Relaxed structures: C2/m As2Te3(201) on F-43m AlSb(110)

3 cells of As2Te3(201) on 6 of AlSb(110), with [010] along [001]; the film is strained by +2.2% and +1.5% in the plane and −1.6% along its normal. The learned potential PET-MAD placed the film on the substrate, for up to three pairs of terminations. DFT then relaxed up to 6 Å on each side of the interface, with the rest of the substrate held and the rest of the film rigid, and the same atoms of each slab alone.

The interface (66 Al, 48 As, 66 Sb and 72 Te atoms), relaxed in r2SCAN+rVV10:
252
Lattice="0 12.3304 0 -13.0783 -6.1652 0 0 0 60.48" pbc="T T F"
Sb -10.903 -4.431 7.646
Sb -10.903 1.735 7.646
Sb -6.543 1.735 7.646
Sb -2.184 1.735 7.646
Sb -6.543 7.9 7.646
Sb -2.184 7.9 7.646
Al -8.726 0.486 8.456
Al -4.366 0.486 8.456
Al -0.007 0.486 8.456
Al -8.726 6.652 8.456
Al -4.366 6.652 8.456
Al -0.007 6.652 8.456
Al -10.896 -3.109 9.974
Al -10.896 3.056 9.974
Al -6.537 3.056 9.974
Al -2.177 3.056 9.974
Al -6.537 9.221 9.974
Al -2.177 9.221 9.974
Sb -13.076 -1.559 10.113
Sb -8.717 -1.559 10.113
Sb -4.357 -1.559 10.113
Sb -13.076 4.606 10.113
Sb -8.717 4.606 10.113
Sb -4.357 4.606 10.113
Sb -10.897 -4.595 12.227
Sb -10.897 1.57 12.227
Sb -6.538 1.57 12.227
Sb -2.178 1.57 12.227
Sb -6.538 7.736 12.227
Sb -2.178 7.736 12.227
Al -8.72 0.02 12.272
Al -4.36 0.02 12.272
Al -0.001 0.02 12.272
Al -8.72 6.186 12.272
Al -4.36 6.186 12.272
Al -0.001 6.186 12.272
Al -10.899 -3.083 14.429
Al -6.539 -3.083 14.429
Sb -8.719 -1.541 14.429
Sb -4.359 -1.541 14.429
Al -10.899 3.083 14.429
Al -6.539 3.083 14.429
Al -2.18 3.083 14.429
Sb -8.719 4.624 14.429
Sb -4.359 4.624 14.429
Sb 0 4.624 14.429
Al -2.18 9.248 14.429
Sb 0 10.789 14.429
Sb -10.899 -4.624 16.609
Al -8.719 0 16.609
Al -4.359 0 16.609
Al 0 0 16.609
Sb -10.899 1.541 16.609
Sb -6.539 1.541 16.609
Sb -2.18 1.541 16.609
Al -8.719 6.165 16.609
Al -4.359 6.165 16.609
Al 0 6.165 16.609
Sb -6.539 7.706 16.609
Sb -2.18 7.706 16.609
Al -10.899 -3.083 18.789
Al -6.539 -3.083 18.789
Sb -8.719 -1.541 18.789
Sb -4.359 -1.541 18.789
Al -10.899 3.083 18.789
Al -6.539 3.083 18.789
Al -2.18 3.083 18.789
Sb -8.719 4.624 18.789
Sb -4.359 4.624 18.789
Sb 0 4.624 18.789
Al -2.18 9.248 18.789
Sb 0 10.789 18.789
Sb -10.899 -4.624 20.968
Al -8.719 0 20.968
Al -4.359 0 20.968
Al 0 0 20.968
Sb -10.899 1.541 20.968
Sb -6.539 1.541 20.968
Sb -2.18 1.541 20.968
Al -8.719 6.165 20.968
Al -4.359 6.165 20.968
Al 0 6.165 20.968
Sb -6.539 7.706 20.968
Sb -2.18 7.706 20.968
Al -10.899 -3.083 23.148
Al -6.539 -3.083 23.148
Sb -8.719 -1.541 23.148
Sb -4.359 -1.541 23.148
Al -10.899 3.083 23.148
Al -6.539 3.083 23.148
Al -2.18 3.083 23.148
Sb -8.719 4.624 23.148
Sb -4.359 4.624 23.148
Sb 0 4.624 23.148
Al -2.18 9.248 23.148
Sb 0 10.789 23.148
Al -13.044 -6.147 25.301
Al -8.713 -0.051 25.341
Al -13.049 0.002 25.328
Al -4.371 0.005 25.346
Sb -10.864 1.52 25.312
Sb -6.55 1.518 25.298
Sb -2.169 1.539 25.318
Al -8.697 6.213 25.282
Al -4.368 6.176 25.327
Sb -2.178 7.697 25.296
Sb -10.884 -4.589 25.355
Sb -6.516 7.757 25.356
Al -2.129 3.232 27.39
Sb -13.041 4.541 27.385
Sb -8.682 4.585 27.388
Al -2.233 9.298 27.419
Sb -8.708 -1.607 27.549
Sb -12.978 -1.517 27.541
Al -10.85 3.039 27.503
Al -6.518 3.036 27.476
Sb -4.377 4.624 27.508
Sb -4.38 -1.45 27.606
Al -6.485 9.209 27.627
Al -10.881 -3.189 27.653
Al -8.658 6.527 29.141
Al -8.736 0.485 29.161
Al -13.04 0.453 29.326
Sb -2.045 1.442 29.351
Al -12.887 6.094 29.508
Al -4.338 6.236 29.635
Sb -2.281 7.9 29.618
Al -4.47 0.338 29.657
Sb -10.846 1.866 29.894
Sb -6.615 1.864 29.856
Sb -6.515 7.811 29.914
Sb -10.83 -4.594 29.958
Te -0.551 10.696 31.612
Te -0.938 2.542 31.674
Te -4.275 4.748 32.036
Te -0.435 6.491 31.979
Te -4.269 0.179 32.368
Te -4.213 8.696 32.521
Te -7.818 -1.658 33.043
As -11.411 4.583 33.047
Te -7.865 6.532 33.107
Te -7.956 2.481 33.18
As -10.99 -3.621 33.369
As -11.282 0.313 33.401
As -1.764 0.477 33.403
As -1.912 4.559 33.401
As -1.851 8.654 33.908
As -5.093 6.718 34.235
As -5.11 2.397 34.345
As -5.053 -1.879 34.434
As -8.727 -3.689 34.573
Te -11.904 2.572 34.843
Te -11.978 6.62 34.766
As -8.335 0.383 34.861
Te -12.032 -1.706 35.025
As -8.303 4.509 34.983
Te -2.596 2.407 35.361
Te -2.515 6.549 35.436
Te -2.47 10.702 35.519
Te -5.946 0.484 36.07
Te -5.873 4.469 36.075
Te -5.872 8.555 36.151
Te -9.102 -1.644 37.368
Te -9.102 2.467 37.368
Te -9.102 6.577 37.368
Te -12.499 -3.673 37.999
Te -12.499 0.437 37.999
Te -12.499 4.547 37.999
As -6.762 -1.631 38.573
As -6.762 2.479 38.573
As -6.762 6.589 38.573
Te -3.02 0.476 38.724
Te -3.02 4.586 38.724
Te -3.02 8.697 38.724
As -10.041 -3.668 39.258
As -10.041 0.443 39.258
As -10.041 4.553 39.258
As -0.153 0.417 39.825
As -0.153 4.527 39.825
As -0.153 8.638 39.825
Te -7.172 0.382 40.344
Te -7.172 4.492 40.344
Te -7.172 8.602 40.344
As -3.445 -1.613 40.483
As -3.445 2.497 40.483
As -3.445 6.607 40.483
Te -10.782 -1.638 41.082
Te -10.782 2.473 41.082
Te -10.782 6.583 41.082
Te -1.116 2.49 41.717
Te -1.116 6.6 41.717
Te -1.116 10.71 41.717
Te -4.405 0.412 42.959
Te -4.405 4.522 42.959
Te -4.405 8.632 42.959
Te -7.802 -1.618 43.591
Te -7.802 2.492 43.591
Te -7.802 6.602 43.591
As -2.066 0.424 44.165
As -2.066 4.534 44.165
As -2.066 8.644 44.165
Te -11.402 -3.634 44.315
Te -11.402 0.476 44.315
Te -11.402 4.586 44.315
As -5.344 -1.613 44.849
As -5.344 2.498 44.849
As -5.344 6.608 44.849
As -8.534 -3.693 45.416
As -8.534 0.417 45.416
As -8.534 4.527 45.416
Te -2.475 2.437 45.936
Te -2.475 6.547 45.936
Te -2.475 10.657 45.936
As -11.827 -1.613 46.075
As -11.827 2.497 46.075
As -11.827 6.607 46.075
Te -6.085 0.418 46.673
Te -6.085 4.528 46.673
Te -6.085 8.638 46.673
Te -9.498 -1.621 47.308
Te -9.498 2.489 47.308
Te -9.498 6.6 47.308
Te -12.753 -3.667 48.596
Te -12.753 0.443 48.596
Te -12.753 4.553 48.596
Te -3.067 0.425 49.154
Te -3.067 4.535 49.154
Te -3.067 8.646 49.154
Te -6.712 -1.628 49.848
Te -6.712 2.482 49.848
Te -6.712 6.592 49.848
As -10.456 -3.674 49.881
As -10.456 0.436 49.881
As -10.456 4.546 49.881
As -0.679 0.435 50.452
As -0.679 4.545 50.452
As -0.679 8.655 50.452
As -3.834 -1.628 51.019
As -3.834 2.482 51.019
As -3.834 6.592 51.019
Te -10.846 -1.616 51.628
As -7.083 0.424 51.563
Te -10.846 2.494 51.628
As -7.083 4.534 51.563
Te -10.846 6.604 51.628
As -7.083 8.644 51.563
Te -1.439 2.495 52.299
Te -1.439 6.605 52.299
Te -1.439 10.715 52.299
Te -4.813 0.421 52.846
Te -4.813 4.531 52.846
Te -4.813 8.641 52.846

The strained slab of C2/m As2Te3(201) alone (48 As and 72 Te atoms), relaxed in r2SCAN+rVV10:
120
Lattice="0 12.3304 0 -13.0783 -6.1652 0 0 0 34.56" pbc="T T F"
Te -0.784 2.498 6.727
Te -0.785 6.609 6.727
Te -0.785 10.718 6.727
Te -4.235 0.432 7.329
Te -4.234 4.541 7.33
Te -4.235 8.651 7.33
As -11.649 -3.667 8.073
Te -7.782 -1.626 8.074
As -11.649 0.443 8.073
Te -7.782 2.484 8.074
As -11.649 4.553 8.073
Te -7.782 6.594 8.074
As -1.795 0.442 8.542
As -1.794 4.552 8.541
As -1.794 8.662 8.542
As -4.938 -1.612 9.159
As -4.938 2.498 9.159
As -4.938 6.607 9.159
As -8.212 -3.677 9.828
Te -12.118 -1.611 9.798
As -8.212 0.433 9.829
Te -12.118 2.499 9.797
As -8.212 4.543 9.829
Te -12.119 6.61 9.797
Te -2.49 2.5 10.406
Te -2.49 6.61 10.406
Te -2.49 10.72 10.406
Te -5.891 0.427 11.073
Te -5.891 4.537 11.073
Te -5.89 8.647 11.072
Te -9.176 -1.627 12.311
Te -9.176 2.483 12.311
Te -9.176 6.593 12.311
Te -12.573 -3.657 12.943
Te -12.573 0.453 12.943
Te -12.573 4.564 12.943
As -6.836 -1.615 13.517
As -6.836 2.495 13.517
As -6.836 6.606 13.517
Te -3.094 0.493 13.667
Te -3.094 4.603 13.667
Te -3.094 8.713 13.667
As -10.115 -3.651 14.201
As -10.115 0.459 14.201
As -10.115 4.569 14.201
As -0.227 0.434 14.768
As -0.227 4.544 14.768
As -0.227 8.654 14.768
Te -7.246 0.399 15.288
Te -7.246 4.509 15.288
Te -7.246 8.619 15.288
As -3.519 -1.596 15.427
As -3.519 2.514 15.427
As -3.519 6.624 15.427
Te -10.856 -1.621 16.025
Te -10.856 2.489 16.025
Te -10.856 6.599 16.025
Te -1.19 2.506 16.66
Te -1.19 6.616 16.66
Te -1.19 10.726 16.66
Te -4.479 0.428 17.903
Te -4.479 4.538 17.903
Te -4.479 8.648 17.903
Te -7.876 -1.602 18.534
Te -7.876 2.509 18.534
Te -7.876 6.619 18.534
As -2.14 0.44 19.109
As -2.14 4.551 19.109
As -2.14 8.661 19.109
Te -11.476 -3.617 19.259
Te -11.476 0.493 19.259
Te -11.476 4.603 19.259
As -5.418 -1.596 19.793
As -5.418 2.514 19.793
As -5.418 6.624 19.793
As -8.608 -3.676 20.36
As -8.608 0.434 20.36
As -8.608 4.544 20.36
Te -2.549 2.454 20.88
Te -2.549 6.564 20.88
Te -2.549 10.674 20.88
As -11.901 -1.596 21.019
As -11.901 2.514 21.019
As -11.901 6.624 21.019
Te -6.16 0.434 21.617
Te -6.16 4.544 21.617
Te -6.16 8.654 21.617
Te -9.572 -1.604 22.252
Te -9.572 2.506 22.252
Te -9.572 6.616 22.252
Te -12.827 -3.651 23.54
Te -12.827 0.459 23.54
Te -12.827 4.57 23.54
Te -3.141 0.442 24.097
Te -3.141 4.552 24.097
Te -3.141 8.662 24.097
As -10.53 -3.657 24.825
Te -6.786 -1.612 24.792
As -10.53 0.453 24.825
Te -6.786 2.499 24.792
As -10.53 4.563 24.825
Te -6.786 6.609 24.792
As -0.753 0.451 25.396
As -0.753 4.561 25.396
As -0.753 8.671 25.396
As -3.908 -1.612 25.962
As -3.908 2.498 25.962
As -3.908 6.609 25.962
As -7.158 0.44 26.506
As -7.158 4.551 26.506
As -7.158 8.661 26.506
Te -10.92 -1.6 26.572
Te -10.92 2.51 26.572
Te -10.92 6.62 26.572
Te -1.513 2.511 27.242
Te -1.513 6.621 27.242
Te -1.513 10.731 27.242
Te -4.887 0.437 27.789
Te -4.887 4.547 27.789
Te -4.887 8.657 27.789
